Relaxed structures: Pm-3m BaZrO3(100) on Pn-3m SiC2N4(100)

5 cells of BaZrO3(100) on 2 of SiC2N4(100), with [02-1] along [011]; the film is strained by +0.1% and +0.1% in the plane and +0.1% along its normal. The learned potential PET-MAD placed the film on the substrate, for up to three pairs of terminations. DFT then relaxed up to 6 Å on each side of the interface, with the rest of the substrate held and the rest of the film rigid, and the same atoms of each slab alone.

The interface (25 Ba, 24 C, 48 N, 75 O, 12 Si and 25 Zr atoms), relaxed in r2SCAN+rVV10:
209
Lattice="6.6394 6.6394 0 -6.6394 6.6394 0 0 0 53.76" pbc="T T F"
N -0.389 6.994 6.958
N 6.25 6.994 6.958
C -0.678 1.147 7.769
C -0.678 7.787 7.769
N -0.917 2.094 8.638
N -0.917 8.734 8.638
Si -2.165 2.384 9.589
Si -2.165 9.023 9.589
N -3.488 8.054 9.819
N 3.151 8.054 9.819
N -2.275 3.817 10.447
C -4.541 7.904 10.412
C 2.099 7.904 10.412
N -2.275 10.457 10.447
C -1.532 4.778 10.592
C -1.532 11.418 10.592
N -0.893 5.762 10.776
N 5.747 5.762 10.776
N 1.057 1.089 10.967
N 1.057 7.728 10.967
Si -6.585 6.684 11.848
Si 0.055 6.684 11.848
N -0.966 0.966 12.777
N -5.673 5.674 12.777
N 0.966 5.673 12.777
N -0.966 7.605 12.777
C -1.66 1.66 13.471
C -4.98 4.98 13.471
C 1.66 4.98 13.471
C -1.66 8.299 13.471
N -2.354 2.354 14.165
N -4.286 4.286 14.165
N 2.354 4.286 14.165
N -2.354 8.993 14.165
Si -3.32 3.32 15.131
Si 3.32 3.32 15.131
N 2.354 2.354 16.097
N -2.354 4.286 16.097
N 4.286 4.286 16.097
N 2.354 8.993 16.097
C 1.66 1.66 16.791
C -1.66 4.98 16.791
C 4.98 4.98 16.791
C 1.66 8.299 16.791
N 0.966 0.966 17.485
N -0.966 5.674 17.485
N 5.673 5.673 17.485
N 0.966 7.605 17.485
Si 0 0 18.451
Si 0 6.639 18.451
N -0.966 0.966 19.417
N -5.673 5.674 19.417
N 0.966 5.673 19.417
N -0.966 7.605 19.417
C -1.66 1.66 20.111
C -4.98 4.98 20.111
C 1.66 4.98 20.111
C -1.66 8.299 20.111
N -2.354 2.354 20.805
N -4.286 4.286 20.805
N 2.354 4.286 20.805
N -2.354 8.993 20.805
Si -3.316 3.327 21.739
Si -3.388 9.883 21.801
N 2.185 2.203 22.576
N -2.343 4.32 22.697
N 2.334 8.992 22.704
N -2.433 10.819 22.815
C 1.503 8.345 23.236
C 1.504 1.552 23.345
C -1.659 4.853 23.502
C 4.73 5.031 23.494
N 0.59 7.686 23.741
N 0.793 0.934 24.093
N 5.21 5.901 24.187
Si 0.573 6.113 24.236
N -0.923 5.416 24.309
N 1.955 5.415 24.682
N 0.983 11.511 24.822
Si 0.063 12.92 24.998
C 2.203 4.214 25.07
C 2.086 10.967 25.085
N -3.583 3.697 25.361
N 2.57 3.184 25.485
O 6.446 6.706 26.519
Ba -2.105 3.172 27.558
O 0.465 4.537 27.649
Ba 3.063 5.585 27.644
Ba -4.607 8.147 27.592
Ba 0.555 10.718 27.639
O -3.237 5.759 27.699
Ba -0.802 6.944 27.739
O 1.655 8.077 27.659
O -1.894 9.401 27.687
O -0.068 2.206 29.435
O 3.959 7.578 29.393
O -1.428 11.631 29.496
O 2.566 3.606 29.607
Zr 0.555 4.246 29.626
O -5.46 6.226 29.584
Zr 1.914 8.218 29.633
Zr -2.075 9.585 29.65
O 2.584 10.223 29.601
Zr -3.428 5.6 29.671
O -1.436 4.903 29.827
Zr 5.885 6.923 29.789
O 1.287 6.219 29.856
O -2.761 7.605 29.856
O -0.062 8.921 29.867
Ba -2.117 3.005 31.827
O 0.589 4.158 31.807
O -3.489 5.558 31.825
Ba 3.156 5.553 31.826
Ba -0.748 6.917 31.781
O 5.844 6.956 31.752
Ba -4.671 8.284 31.819
O 2.019 8.264 31.81
O -2.105 9.681 31.821
Ba 0.602 10.828 31.815
O -0.091 2.272 33.895
O 2.565 3.6 33.895
Zr 0.573 4.263 33.895
O -1.419 4.928 33.895
Zr -3.411 5.591 33.895
O -5.403 6.255 33.895
O 1.237 6.255 33.895
Zr 5.884 6.919 33.895
O -2.747 7.583 33.895
O 3.893 7.583 33.895
Zr 1.901 8.247 33.895
O -0.091 8.911 33.895
Zr -2.083 9.575 33.895
O 2.565 10.239 33.895
O -1.419 11.567 33.895
Ba -2.083 2.936 35.996
O 0.573 4.263 35.996
O -3.411 5.591 35.996
Ba 3.229 5.591 35.996
Ba -0.755 6.919 35.996
O 5.884 6.919 35.996
Ba -4.739 8.247 35.996
O 1.901 8.247 35.996
O -2.083 9.575 35.996
Ba 0.573 10.903 35.996
O -0.091 2.272 38.096
O 2.565 3.6 38.096
Zr 0.573 4.263 38.096
O -1.419 4.928 38.096
Zr -3.411 5.591 38.096
O -5.403 6.255 38.096
O 1.237 6.255 38.096
Zr 5.884 6.919 38.096
O -2.747 7.583 38.096
O 3.893 7.583 38.096
Zr 1.901 8.247 38.096
O -0.091 8.911 38.096
Zr -2.083 9.575 38.096
O 2.565 10.239 38.096
O -1.419 11.567 38.096
Ba -2.083 2.936 40.197
O 0.573 4.263 40.197
O -3.411 5.591 40.197
Ba 3.229 5.591 40.197
Ba -0.755 6.919 40.197
O 5.884 6.919 40.197
Ba -4.739 8.247 40.197
O 1.901 8.247 40.197
O -2.083 9.575 40.197
Ba 0.573 10.903 40.197
O -0.086 2.27 42.278
O 2.566 3.597 42.279
Zr 0.569 4.262 42.27
O -1.418 4.925 42.279
Zr -3.415 5.59 42.27
O -5.401 6.253 42.279
O 1.242 6.254 42.278
Zr 5.881 6.918 42.27
O -2.742 7.582 42.278
O 3.894 7.581 42.279
Zr 1.897 8.246 42.27
O -0.09 8.909 42.279
Zr -2.087 9.574 42.27
O 2.569 10.238 42.278
O -1.414 11.566 42.278
O 0.576 4.263 44.39
O -3.407 5.59 44.39
O 5.888 6.918 44.39
O 1.904 8.246 44.39
O -2.079 9.574 44.39
Ba -2.087 2.936 44.465
Ba 3.224 5.592 44.465
Ba -0.759 6.92 44.465
Ba -4.743 8.248 44.465
Ba 0.569 10.904 44.465
O -0.087 2.269 46.397
O 2.567 3.595 46.396
Zr 0.569 4.264 46.371
O -1.417 4.923 46.396
Zr -3.415 5.592 46.371
O -5.4 6.251 46.396
O 1.241 6.252 46.397
Zr 5.88 6.92 46.371
O -2.742 7.58 46.397
O 3.895 7.579 46.396
Zr 1.897 8.248 46.371
O -0.089 8.906 46.396
Zr -2.087 9.576 46.371
O 2.569 10.236 46.397
O -1.415 11.564 46.397

The strained slab of Pm-3m BaZrO3(100) alone (25 Ba, 75 O and 25 Zr atoms), relaxed in r2SCAN+rVV10:
125
Lattice="6.6394 6.6394 0 -6.6394 6.6394 0 0 0 32" pbc="T T F"
O 0.463 4.289 6.614
O -3.519 5.614 6.615
O 5.782 6.93 6.614
O 1.781 8.261 6.615
O -2.186 9.589 6.616
Ba -2.2 2.968 6.764
Ba 3.104 5.619 6.764
Ba -0.874 6.952 6.762
Ba -4.857 8.268 6.764
Ba 0.448 10.931 6.763
O -0.206 2.295 8.678
O 2.45 3.622 8.682
Zr 0.459 4.288 8.654
O -1.533 4.95 8.685
Zr -3.525 5.615 8.655
O -5.516 6.28 8.687
O 1.125 6.277 8.689
Zr 5.77 6.944 8.653
O -2.861 7.606 8.688
O 3.78 7.609 8.677
Zr 1.786 8.272 8.653
O -0.205 8.935 8.691
Zr -2.197 9.599 8.655
O 2.45 10.262 8.681
O -1.535 11.59 8.685
Ba -2.197 2.958 10.831
O 0.46 4.283 10.799
O -3.524 5.612 10.8
Ba 3.115 5.613 10.829
Ba -0.869 6.942 10.829
O 5.77 6.944 10.799
Ba -4.851 8.269 10.829
O 1.792 8.27 10.799
O -2.197 9.598 10.8
Ba 0.459 10.925 10.829
O -0.204 2.294 12.889
O 2.452 3.622 12.889
Zr 0.46 4.286 12.889
O -1.532 4.95 12.889
Zr -3.523 5.614 12.889
O -5.515 6.278 12.889
O 1.124 6.278 12.889
Zr 5.772 6.942 12.889
O -2.859 7.606 12.889
O 3.78 7.606 12.889
Zr 1.788 8.27 12.889
O -0.204 8.934 12.889
Zr -2.195 9.598 12.889
O 2.452 10.262 12.889
O -1.531 11.589 12.889
Ba -2.195 2.958 14.989
O 0.46 4.286 14.989
O -3.523 5.614 14.989
Ba 3.116 5.614 14.989
Ba -0.867 6.942 14.989
O 5.772 6.942 14.989
Ba -4.851 8.27 14.989
O 1.788 8.27 14.989
O -2.195 9.598 14.989
Ba 0.46 10.926 14.989
O -0.204 2.294 17.09
O 2.452 3.622 17.09
Zr 0.46 4.286 17.09
O -1.532 4.95 17.09
Zr -3.523 5.614 17.09
O -5.515 6.278 17.09
O 1.124 6.278 17.09
Zr 5.772 6.942 17.09
O -2.859 7.606 17.09
O 3.78 7.606 17.09
Zr 1.788 8.27 17.09
O -0.204 8.934 17.09
Zr -2.195 9.598 17.09
O 2.452 10.262 17.09
O -1.531 11.589 17.09
Ba -2.195 2.958 19.19
O 0.46 4.286 19.19
O -3.523 5.614 19.19
Ba 3.116 5.614 19.19
Ba -0.867 6.942 19.19
O 5.772 6.942 19.19
Ba -4.851 8.27 19.19
O 1.788 8.27 19.19
O -2.195 9.598 19.19
Ba 0.46 10.926 19.19
O -0.199 2.293 21.271
O 2.454 3.62 21.273
Zr 0.457 4.285 21.264
O -1.53 4.947 21.273
Zr -3.527 5.613 21.264
O -5.514 6.275 21.273
O 1.129 6.277 21.271
Zr 5.768 6.941 21.264
O -2.855 7.605 21.271
O 3.781 7.603 21.273
Zr 1.785 8.268 21.264
O -0.202 8.931 21.273
Zr -2.199 9.596 21.264
O 2.457 10.26 21.271
O -1.527 11.588 21.271
O 0.464 4.285 23.383
O -3.52 5.613 23.383
O 5.775 6.941 23.383
O 1.792 8.269 23.383
O -2.192 9.597 23.383
Ba -2.2 2.959 23.459
Ba 3.112 5.615 23.459
Ba -0.872 6.943 23.459
Ba -4.855 8.271 23.459
Ba 0.456 10.926 23.459
O -0.199 2.291 25.39
O 2.454 3.617 25.39
Zr 0.456 4.287 25.364
O -1.529 4.945 25.39
Zr -3.527 5.615 25.364
O -5.513 6.273 25.39
O 1.129 6.275 25.39
Zr 5.768 6.943 25.364
O -2.855 7.603 25.39
O 3.782 7.601 25.39
Zr 1.784 8.271 25.364
O -0.201 8.929 25.39
Zr -2.199 9.599 25.364
O 2.457 10.259 25.39
O -1.527 11.587 25.39

The interface (25 Ba, 24 C, 48 N, 75 O, 12 Si and 25 Zr atoms), relaxed in r2SCAN+rVV10:
209
Lattice="6.6394 6.6394 0 -6.6394 6.6394 0 0 0 53.76" pbc="T T F"
N -0.389 6.994 6.882
N 6.25 6.994 6.882
C -0.678 1.147 7.693
C -0.678 7.787 7.693
N -0.917 2.094 8.562
N -0.917 8.734 8.562
Si -2.165 2.384 9.513
Si -2.165 9.023 9.513
N -3.488 8.054 9.743
N 3.151 8.054 9.743
C -4.541 7.904 10.336
C 2.099 7.904 10.336
N -2.275 3.817 10.371
N -2.275 10.457 10.371
C -1.532 4.778 10.516
C -1.532 11.418 10.516
N -0.893 5.762 10.701
N 5.747 5.762 10.701
N 1.057 1.089 10.891
N 1.057 7.728 10.891
Si -6.585 6.684 11.772
Si 0.055 6.684 11.772
N -0.966 0.966 12.702
N -5.673 5.674 12.702
N 0.966 5.673 12.702
N -0.966 7.605 12.702
C -1.66 1.66 13.396
C -4.98 4.98 13.396
C 1.66 4.98 13.396
C -1.66 8.299 13.396
N -2.354 2.354 14.089
N -4.286 4.286 14.089
N 2.354 4.286 14.089
N -2.354 8.993 14.089
Si -3.32 3.32 15.055
Si 3.32 3.32 15.055
N 2.354 2.354 16.021
N -2.354 4.286 16.021
N 4.286 4.286 16.021
N 2.354 8.993 16.021
C 1.66 1.66 16.715
C -1.66 4.98 16.715
C 4.98 4.98 16.715
C 1.66 8.299 16.715
N 0.966 0.966 17.409
N -0.966 5.674 17.409
N 5.673 5.673 17.409
N 0.966 7.605 17.409
Si 0 0 18.375
Si 0 6.639 18.375
N -0.966 0.966 19.341
N -5.673 5.674 19.341
N 0.966 5.673 19.341
N -0.966 7.605 19.341
C -1.66 1.66 20.035
C -4.98 4.98 20.035
C 1.66 4.98 20.035
C -1.66 8.299 20.035
N -2.354 2.354 20.729
N -4.286 4.286 20.729
N 2.354 4.286 20.729
N -2.354 8.993 20.729
Si -3.128 3.509 21.676
Si 3.454 3.453 21.656
N 4.552 4.591 22.242
N -2.008 4.573 22.372
C 4.858 5.585 22.842
N -4.057 9.191 22.781
N 2.662 9.289 22.919
C -1.266 5.236 23.063
C 1.54 2.238 23.286
N -5.447 5.859 23.428
N 5.168 6.605 23.437
N -0.536 5.942 23.728
C 2.011 8.655 23.683
N 0.505 1.91 23.845
Si 0.055 0.272 24.153
N 2.055 5.322 24.226
C -4.475 5.629 24.16
N 1.338 8.04 24.536
C 2.929 4.591 24.698
Si 0.822 6.358 24.686
N -3.54 5.402 24.881
N 3.791 3.832 25.037
O -0.022 0.057 25.756
O 0.517 6.283 26.285
Zr -3.656 5.726 26.979
Zr 1.316 8.603 26.974
Zr -2.622 9.734 27.018
Zr 0.058 4.25 27.143
Zr 5.106 7.061 27.092
O 3.231 7.709 27.114
O -3.352 7.729 27.159
O -0.663 9.031 27.152
O 1.946 10.445 27.176
O -0.709 2.441 27.256
O 1.983 3.752 27.302
O -1.902 5.092 27.397
O 4.685 5.103 27.42
O 1.279 8.256 29.02
Ba 1.422 1.756 29.111
Ba -2.67 3.082 29.132
O 0.12 4.616 29.1
Ba 2.682 5.702 29.136
O -4.193 5.81 29.062
O 5.528 7.078 29.083
Ba -1.307 7.154 29.116
O -2.639 9.683 29.148
Ba -0.015 11.039 29.124
O -1.988 5.081 31.14
O -0.656 2.458 31.176
O 1.999 3.751 31.213
Zr 0.016 4.437 31.213
O 4.651 5.107 31.188
Zr -3.981 5.754 31.17
Zr 5.353 7.083 31.199
O -3.283 7.727 31.213
O 3.351 7.748 31.15
Zr 1.346 8.393 31.191
O -0.624 9.094 31.204
Zr -2.637 9.736 31.195
O 2.024 10.376 31.166
O -5.96 6.416 31.295
O 0.676 6.425 31.279
Ba 1.347 1.771 33.283
Ba -2.636 3.099 33.283
O 0.019 4.426 33.283
O -3.964 5.754 33.283
Ba 2.675 5.754 33.283
Ba -1.309 7.082 33.283
O 5.331 7.082 33.283
O 1.347 8.41 33.283
O -2.636 9.738 33.283
Ba 0.019 11.066 33.283
O -0.645 2.434 35.384
O 2.011 3.762 35.384
Zr 0.019 4.426 35.384
O -1.973 5.09 35.384
O 4.667 5.09 35.384
Zr -3.964 5.754 35.384
O -5.956 6.418 35.384
O 0.683 6.418 35.384
Zr 5.331 7.082 35.384
O -3.3 7.746 35.384
O 3.339 7.746 35.384
Zr 1.347 8.41 35.384
O -0.645 9.074 35.384
Zr -2.636 9.738 35.384
O 2.011 10.402 35.384
Ba 1.347 1.771 37.485
Ba -2.636 3.099 37.485
O 0.019 4.426 37.485
O -3.964 5.754 37.485
Ba 2.675 5.754 37.485
Ba -1.309 7.082 37.485
O 5.331 7.082 37.485
O 1.347 8.41 37.485
O -2.636 9.738 37.485
Ba 0.019 11.066 37.485
O -0.645 2.434 39.585
O 2.011 3.762 39.585
Zr 0.019 4.426 39.585
O -1.973 5.09 39.585
O 4.667 5.09 39.585
Zr -3.964 5.754 39.585
O -5.956 6.418 39.585
O 0.683 6.418 39.585
Zr 5.331 7.082 39.585
O -3.3 7.746 39.585
O 3.339 7.746 39.585
Zr 1.347 8.41 39.585
O -0.645 9.074 39.585
Zr -2.636 9.738 39.585
O 2.011 10.402 39.585
Ba 1.346 1.772 41.649
Ba -2.637 3.1 41.649
Ba 2.674 5.756 41.649
Ba -1.31 7.084 41.649
Ba 0.018 11.067 41.649
O 0.019 4.425 41.672
O -3.965 5.753 41.672
O 5.331 7.081 41.672
O 1.347 8.409 41.672
O -2.637 9.737 41.672
O -0.648 2.434 43.796
O 2.008 3.757 43.797
Zr 0.018 4.428 43.823
O -1.976 5.085 43.797
O 4.664 5.09 43.796
Zr -3.965 5.756 43.823
O -5.96 6.413 43.797
O 0.68 6.418 43.796
Zr 5.33 7.083 43.823
O -3.304 7.746 43.796
O 3.336 7.74 43.797
Zr 1.346 8.411 43.823
O -0.648 9.068 43.797
Zr -2.637 9.739 43.823
O 2.008 10.402 43.796
Ba 1.349 1.778 45.711
Ba -2.634 3.106 45.711
Ba 2.677 5.762 45.711
Ba -1.306 7.09 45.711
Ba 0.021 11.073 45.711
O 0.014 4.42 45.863
O -3.97 5.748 45.863
O 5.325 7.076 45.863
O 1.342 8.404 45.863
O -2.642 9.732 45.863

The strained slab of Pm-3m BaZrO3(100) alone (25 Ba, 75 O and 25 Zr atoms), relaxed in r2SCAN+rVV10:
125
Lattice="6.6394 6.6394 0 -6.6394 6.6394 0 0 0 32" pbc="T T F"
Zr -0.633 0.639 6.637
O 0.037 2.628 6.611
O -3.947 3.956 6.611
O 2.691 3.954 6.611
Zr 0.695 4.622 6.637
O -1.293 5.282 6.611
Zr -3.288 5.95 6.637
O -5.276 6.609 6.611
O 1.364 6.612 6.611
O -2.619 7.939 6.611
O 4.019 7.937 6.611
Zr 2.023 8.606 6.637
O 0.035 9.265 6.611
Zr -1.96 9.934 6.637
O -1.291 11.923 6.611
Ba -1.96 3.296 8.543
Ba 3.352 5.951 8.543
Ba -0.632 7.279 8.543
Ba -4.616 8.607 8.543
Ba 0.696 11.263 8.543
O -0.628 0.637 8.618
O 0.7 4.621 8.618
O -3.284 5.949 8.618
O 2.027 8.604 8.618
O -1.956 9.932 8.618
Zr -0.632 0.638 10.737
O 0.036 2.629 10.729
O -3.948 3.957 10.729
O 2.689 3.954 10.727
Zr 0.696 4.622 10.737
O -1.295 5.281 10.727
Zr -3.288 5.949 10.737
O -5.278 6.609 10.727
O 1.364 6.612 10.729
O -2.62 7.94 10.729
O 4.017 7.937 10.727
Zr 2.024 8.605 10.737
O 0.033 9.265 10.727
Zr -1.96 9.933 10.737
O -1.292 11.924 10.729
O -0.63 0.638 12.81
Ba -1.958 3.294 12.81
O 0.698 4.622 12.81
O -3.286 5.95 12.81
Ba 3.353 5.95 12.81
Ba -0.63 7.278 12.81
Ba -4.614 8.606 12.81
O 2.026 8.606 12.81
O -1.958 9.934 12.81
Ba 0.698 11.262 12.81
Zr -0.63 0.638 14.911
O 0.034 2.63 14.911
O -3.95 3.958 14.911
O 2.69 3.958 14.911
Zr 0.698 4.622 14.911
O -1.294 5.286 14.911
Zr -3.286 5.95 14.911
O -5.278 6.614 14.911
O 1.362 6.614 14.911
O -2.622 7.942 14.911
O 4.018 7.942 14.911
Zr 2.026 8.606 14.911
O 0.034 9.27 14.911
Zr -1.958 9.934 14.911
O -1.294 11.925 14.911
O -0.63 0.638 17.011
Ba -1.958 3.294 17.011
O 0.698 4.622 17.011
O -3.286 5.95 17.011
Ba 3.353 5.95 17.011
Ba -0.63 7.278 17.011
Ba -4.614 8.606 17.011
O 2.026 8.606 17.011
O -1.958 9.934 17.011
Ba 0.698 11.262 17.011
Zr -0.63 0.638 19.112
O 0.034 2.63 19.112
O -3.95 3.958 19.112
O 2.69 3.958 19.112
Zr 0.698 4.622 19.112
O -1.294 5.286 19.112
Zr -3.286 5.95 19.112
O -5.278 6.614 19.112
O 1.362 6.614 19.112
O -2.622 7.942 19.112
O 4.018 7.942 19.112
Zr 2.026 8.606 19.112
O 0.034 9.27 19.112
Zr -1.958 9.934 19.112
O -1.294 11.925 19.112
O -0.63 0.638 21.199
Ba -1.959 3.296 21.176
O 0.698 4.621 21.199
O -3.286 5.949 21.199
Ba 3.353 5.951 21.176
Ba -0.631 7.279 21.176
Ba -4.615 8.607 21.176
O 2.025 8.605 21.199
O -1.958 9.933 21.199
Ba 0.697 11.263 21.176
O 0.031 2.63 23.323
O -3.953 3.958 23.323
O 2.686 3.953 23.324
O -1.297 5.28 23.324
O -5.281 6.608 23.324
O 1.359 6.614 23.323
O -2.625 7.942 23.323
O 4.014 7.936 23.324
O 0.03 9.264 23.324
O -1.297 11.925 23.323
Zr -0.631 0.64 23.35
Zr 0.697 4.623 23.35
Zr -3.287 5.951 23.35
Zr 2.025 8.607 23.35
Zr -1.959 9.935 23.35
Ba -1.956 3.302 25.238
Ba 3.356 5.957 25.238
Ba -0.628 7.285 25.238
Ba -4.612 8.613 25.238
Ba 0.7 11.269 25.238
O 0.692 4.616 25.39
O -3.291 5.944 25.39
O 6.004 7.271 25.39
O 2.02 8.599 25.39
O -1.964 9.927 25.39
